Relaxed crystal structures

Y2MgS4 (Fd-3m), relaxed in r2SCAN:
{"group": "Fd-3m", "origin": 2, "cell": {"a": 11.141}, "sites": [["Mg", "8a", 0.125, 0.125, 0.125], ["Y", "16d", 0.5, 0.5, 0.5], ["S", "32e", 0.2544, 0.2544, 0.2544]]}

Y2MgS4 (Fd-3m), relaxed in HSEsol:
{"group": "Fd-3m", "origin": 2, "cell": {"a": 11.048}, "sites": [["Mg", "8a", 0.125, 0.125, 0.125], ["Y", "16d", 0.5, 0.5, 0.5], ["S", "32e", 0.2547, 0.2547, 0.2547]]}

Sm2MgS4 (Fd-3m), relaxed in r2SCAN:
{"group": "Fd-3m", "origin": 2, "cell": {"a": 11.332}, "sites": [["Mg", "8a", 0.125, 0.125, 0.125], ["Sm", "16d", 0.5, 0.5, 0.5], ["S", "32e", 0.2531, 0.2531, 0.2531]]}

MgSb2S4 (Fd-3m), relaxed in r2SCAN:
{"group": "Fd-3m", "origin": 2, "cell": {"a": 11.16}, "sites": [["Mg", "8a", 0.125, 0.125, 0.125], ["Sb", "16d", 0.5, 0.5, 0.5], ["S", "32e", 0.2534, 0.2534, 0.2534]]}

Tb2MgS4 (Fd-3m), relaxed in HSEsol:
{"group": "Fd-3m", "origin": 2, "cell": {"a": 11.087}, "sites": [["Mg", "8a", 0.125, 0.125, 0.125], ["Tb", "16d", 0.5, 0.5, 0.5], ["S", "32e", 0.2544, 0.2544, 0.2544]]}

Tb2MgS4 (Pca21), relaxed in r2SCAN:
{"group": "Pca2_1", "cell": {"a": 12.676, "b": 7.566, "c": 12.778}, "sites": [["Tb", "4a", 0.1087, 0.1201, 0], ["Tb", "4a", 0.129, 0.6205, 0.3586], ["Tb", "4a", 0.1323, 0.3751, 0.6933], ["Tb", "4a", 0.1335, 0.875, 0.6942], ["Mg", "4a", 0.1074, 0.6253, 0.9944], ["Mg", "4a", 0.1272, 0.1266, 0.3635], ["S", "4a", 0.0113, 0.1214, 0.8074], ["S", "4a", 0.019, 0.6294, 0.8156], ["S", "4a", 0.0331, 0.6222, 0.5547], ["S", "4a", 0.0416, 0.1292, 0.5476], ["S", "4a", 0.2129, 0.1256, 0.1835], ["S", "4a", 0.2128, 0.6244, 0.1646], ["S", "4a", 0.2293, 0.3724, 0.9081], ["S", "4a", 0.2318, 0.8746, 0.9089]]}

Tb2MgS4 (Cmc21), relaxed in r2SCAN:
{"group": "Cmc2_1", "cell": {"a": 3.794, "b": 12.496, "c": 12.884}, "sites": [["Tb", "4a", 0, 0.8615, 0], ["Tb", "4a", 0, 0.3813, 0.7022], ["Mg", "4a", 0, 0.8749, 0.3634], ["S", "4a", 0, 0.76, 0.8131], ["S", "4a", 0, 0.7906, 0.5525], ["S", "4a", 0, 0.9629, 0.1857], ["S", "4a", 0, 0.4873, 0.9122]]}
